Relaxed surfaces of Y13N15 (P4/nmm)

Miller indices refer to the conventional cell with roughly a = 3.5 Å, c = 71.1 Å. A slab's termination, or an adsorbate's site, needn't be the most stable one. Unless it was free, the lattice is the bulk crystal's, which may come from another functional.

A (001) slab (30 N and 26 Y atoms), relaxed in r2SCAN:
56
Lattice="3.4549 0 0 0 3.4549 0 0 0 84.0386" pbc="T T F"
N 0.864 0.864 7.651
N 0.864 0.864 8.748
Y 0.864 0.864 11.434
N 2.591 2.591 11.486
N 0.864 0.864 13.826
Y 2.591 2.591 13.84
Y 0.864 0.864 16.291
N 2.591 2.591 16.297
N 0.864 0.864 18.741
Y 2.591 2.591 18.742
Y 0.864 0.864 21.192
N 2.591 2.591 21.192
N 0.864 0.864 23.642
Y 2.591 2.591 23.642
Y 0.864 0.864 26.092
N 2.591 2.591 26.092
N 0.864 0.864 28.542
Y 2.591 2.591 28.542
Y 0.864 0.864 30.993
N 2.591 2.591 30.993
N 0.864 0.864 33.443
Y 2.591 2.591 33.443
Y 0.864 0.864 35.893
N 2.591 2.591 35.893
N 0.864 0.864 38.344
Y 2.591 2.591 38.344
Y 0.864 0.864 40.794
N 2.591 2.591 40.794
N 0.864 0.864 43.244
Y 2.591 2.591 43.244
Y 0.864 0.864 45.695
N 2.591 2.591 45.695
N 0.864 0.864 48.145
Y 2.591 2.591 48.145
Y 0.864 0.864 50.596
N 2.591 2.591 50.596
N 0.864 0.864 53.046
Y 2.591 2.591 53.046
Y 0.864 0.864 55.496
N 2.591 2.591 55.496
N 0.864 0.864 57.946
Y 2.591 2.591 57.946
Y 0.864 0.864 60.397
N 2.591 2.591 60.397
N 0.864 0.864 62.847
Y 2.591 2.591 62.847
Y 0.864 0.864 65.297
N 2.591 2.591 65.298
N 0.864 0.864 67.741
Y 2.591 2.591 67.747
Y 0.864 0.864 70.198
N 2.591 2.591 70.213
N 0.864 0.864 72.553
Y 2.591 2.591 72.604
N 2.591 2.591 75.291
N 2.591 2.591 76.388

A (111) slab (150 N and 130 Y atoms), relaxed in r2SCAN with the first 104 atoms held:
280
Lattice="4.8859 0 0 2.443 71.3143 0 0 0 27.4209" pbc="T T F"
Y 2.443 5.829 11.479
N 4.886 5.829 11.479
N 2.443 8.278 11.563
Y 4.886 8.278 11.563
Y 2.443 10.727 11.647
N 4.886 10.727 11.647
N 2.443 13.176 11.731
Y 4.886 13.176 11.731
Y 2.443 15.625 11.815
N 4.886 15.625 11.815
N 2.443 18.074 11.898
Y 4.886 18.074 11.898
Y 2.443 20.523 11.982
N 4.886 20.523 11.982
N 2.443 22.973 12.066
Y 4.886 22.971 12.066
Y 2.443 25.421 12.15
N 4.886 25.414 12.15
N 2.443 27.885 12.235
Y 4.886 27.87 12.234
N 4.886 30.223 12.315
Y 2.443 30.275 12.317
N 2.443 32.96 12.409
N 2.443 34.056 12.446
N 4.886 36.589 12.533
N 4.886 37.685 12.571
N 2.443 40.422 12.664
Y 4.886 40.37 12.663
Y 2.443 42.774 12.745
N 4.886 42.76 12.745
N 2.443 45.23 12.829
Y 4.886 45.224 12.829
Y 2.443 47.673 12.913
N 4.886 47.672 12.913
N 2.443 50.122 12.997
Y 4.886 50.122 12.997
Y 2.443 52.571 13.081
N 4.886 52.571 13.081
N 2.443 55.02 13.165
Y 4.886 55.02 13.165
Y 2.443 57.469 13.249
N 4.886 57.469 13.249
N 2.443 59.918 13.333
Y 4.886 59.918 13.333
Y 2.443 62.366 13.417
N 4.886 62.367 13.417
N 2.443 64.815 13.501
Y 4.886 64.815 13.501
Y 2.443 67.264 13.585
N 4.886 67.264 13.585
N 2.443 69.713 13.668
Y 4.886 69.713 13.668
N 2.443 0.848 13.752
Y 4.886 0.848 13.752
Y 2.443 3.297 13.836
N 4.886 3.297 13.836
N 2.443 5.746 13.92
Y 4.886 5.746 13.92
Y 2.443 8.195 14.004
N 4.886 8.195 14.004
N 2.443 10.643 14.088
Y 4.886 10.643 14.088
Y 2.443 13.092 14.172
N 4.886 13.092 14.172
N 2.443 15.541 14.256
Y 4.886 15.541 14.256
Y 2.443 17.99 14.34
N 4.886 17.99 14.34
N 2.443 20.439 14.424
Y 4.886 20.439 14.424
Y 2.443 22.888 14.508
N 4.886 22.889 14.508
N 2.443 25.331 14.592
Y 4.886 25.337 14.592
Y 2.443 27.787 14.676
N 4.886 27.801 14.676
N 2.443 30.14 14.756
Y 4.886 30.192 14.758
N 4.886 32.876 14.85
N 4.886 33.973 14.888
N 2.443 36.505 14.975
N 2.443 37.601 15.012
Y 2.443 40.286 15.104
N 4.886 40.338 15.106
N 2.443 42.676 15.186
Y 4.886 42.691 15.187
Y 2.443 45.141 15.271
N 4.886 45.147 15.271
N 2.443 47.588 15.355
Y 4.886 47.59 15.355
Y 2.443 50.038 15.438
N 4.886 50.039 15.438
N 2.443 52.487 15.522
Y 4.886 52.487 15.522
Y 2.443 54.936 15.606
N 4.886 54.936 15.606
N 2.443 57.385 15.69
Y 4.886 57.385 15.69
Y 2.443 59.834 15.774
N 4.886 59.834 15.774
N 2.443 62.283 15.858
Y 4.886 62.283 15.858
Y 2.443 64.732 15.942
N 4.886 64.732 15.942
N 4.886 37.022 7.04
N 4.886 38.114 7.14
Y 4.886 40.704 7.927
Y 2.443 43.022 7.932
N 2.443 40.744 7.968
N 4.886 43.001 7.972
Y 4.886 45.449 8.004
N 2.443 45.462 8.051
Y 2.443 47.874 8.084
N 4.886 47.871 8.127
N 2.443 50.314 8.209
Y 4.886 50.312 8.164
Y 2.443 52.752 8.247
N 4.886 52.753 8.291
Y 4.886 55.195 8.331
N 2.443 55.198 8.375
Y 2.443 57.64 8.414
N 4.886 57.644 8.458
N 2.443 60.092 8.542
Y 4.886 60.086 8.498
Y 2.443 62.533 8.582
N 4.886 62.54 8.626
N 2.443 64.99 8.71
Y 4.886 64.981 8.666
Y 2.443 67.429 8.751
N 4.886 67.439 8.795
Y 4.886 69.878 8.836
Y 4.886 1.012 8.922
N 2.443 69.888 8.88
N 2.443 1.023 8.965
Y 2.443 3.461 9.009
N 4.886 3.475 9.052
N 2.443 5.923 9.141
Y 4.886 5.909 9.098
Y 2.443 8.357 9.183
N 4.886 8.367 9.226
N 2.443 10.814 9.309
Y 4.886 10.807 9.267
Y 2.443 13.255 9.351
N 4.886 13.261 9.393
Y 4.886 15.704 9.435
N 2.443 15.707 9.477
Y 2.443 18.152 9.519
N 4.886 18.154 9.561
N 2.443 20.595 9.645
Y 4.886 20.597 9.603
N 4.886 32.93 9.646
Y 2.443 23.042 9.687
N 4.886 23.044 9.728
N 4.886 34.024 9.718
N 2.443 36.735 9.692
N 2.443 25.457 9.813
Y 4.886 25.472 9.771
Y 2.443 27.914 9.846
N 4.886 27.933 9.889
N 2.443 37.81 9.913
N 2.443 30.182 10.042
Y 4.886 30.238 10.008
Y 2.443 40.482 10.228
N 4.886 40.547 10.206
N 2.443 42.908 10.312
Y 4.886 42.921 10.337
Y 2.443 45.342 10.392
N 4.886 45.346 10.368
N 2.443 47.785 10.452
Y 4.886 47.785 10.471
N 4.886 50.224 10.53
Y 2.443 50.223 10.551
N 2.443 52.668 10.613
Y 4.886 52.666 10.633
Y 2.443 55.111 10.716
N 4.886 55.113 10.695
N 2.443 57.56 10.779
Y 4.886 57.557 10.799
Y 2.443 60.004 10.883
N 4.886 60.007 10.862
N 2.443 62.455 10.946
Y 4.886 62.451 10.966
N 4.886 64.903 11.029
Y 2.443 64.899 11.05
Y 4.886 67.347 11.135
N 2.443 67.351 11.117
Y 2.443 69.796 11.219
N 4.886 69.8 11.201
Y 2.443 0.931 11.305
N 4.886 0.934 11.286
N 2.443 3.382 11.371
Y 4.886 3.38 11.393
Y 4.886 67.181 16.028
N 2.443 67.179 16.05
Y 2.443 69.63 16.116
N 4.886 69.627 16.135
Y 2.443 0.765 16.201
N 4.886 0.761 16.219
N 2.443 3.21 16.304
Y 4.886 3.214 16.286
Y 2.443 5.662 16.371
N 4.886 5.658 16.391
N 2.443 8.106 16.475
Y 4.886 8.11 16.455
Y 2.443 10.557 16.538
N 4.886 10.554 16.559
N 2.443 13.002 16.642
Y 4.886 13.004 16.622
N 4.886 15.448 16.726
Y 2.443 15.45 16.705
N 2.443 17.893 16.808
Y 4.886 17.895 16.788
Y 2.443 20.338 16.87
N 4.886 20.338 16.891
N 2.443 22.776 16.969
Y 4.886 22.776 16.95
Y 2.443 25.219 17.029
N 4.886 25.215 17.053
Y 4.886 27.64 17.083
N 2.443 27.653 17.109
N 4.886 30.014 17.214
Y 2.443 30.079 17.193
Y 4.886 40.323 17.413
N 2.443 40.379 17.379
N 2.443 32.751 17.508
N 4.886 42.628 17.531
Y 2.443 42.647 17.574
N 2.443 45.104 17.608
Y 4.886 45.089 17.65
N 2.443 33.826 17.729
N 4.886 36.537 17.703
Y 2.443 47.519 17.734
N 4.886 47.517 17.693
N 4.886 37.631 17.775
N 2.443 49.966 17.776
Y 4.886 49.964 17.818
Y 2.443 52.409 17.902
N 4.886 52.407 17.86
N 2.443 54.854 17.944
Y 4.886 54.857 17.986
N 4.886 57.301 18.028
Y 2.443 57.306 18.07
N 2.443 59.747 18.112
Y 4.886 59.755 18.154
Y 2.443 62.204 18.238
N 4.886 62.194 18.195
N 2.443 64.638 18.28
Y 4.886 64.652 18.323
Y 2.443 67.1 18.412
N 4.886 67.086 18.369
N 2.443 0.673 18.541
N 2.443 69.538 18.456
Y 4.886 69.549 18.499
Y 4.886 0.683 18.585
N 4.886 3.122 18.626
Y 2.443 3.132 18.67
N 2.443 5.571 18.711
Y 4.886 5.58 18.755
Y 2.443 8.028 18.839
N 4.886 8.021 18.795
N 2.443 10.469 18.879
Y 4.886 10.475 18.923
Y 2.443 12.921 19.007
N 4.886 12.917 18.963
N 2.443 15.363 19.046
Y 4.886 15.366 19.09
N 4.886 17.808 19.129
Y 2.443 17.809 19.174
N 2.443 20.247 19.212
Y 4.886 20.249 19.257
Y 2.443 22.687 19.337
N 4.886 22.69 19.294
N 2.443 25.1 19.37
Y 4.886 25.112 19.417
N 4.886 27.561 19.449
Y 2.443 27.539 19.489
N 2.443 29.817 19.453
Y 4.886 29.858 19.494
N 4.886 32.447 20.281
N 4.886 33.539 20.38
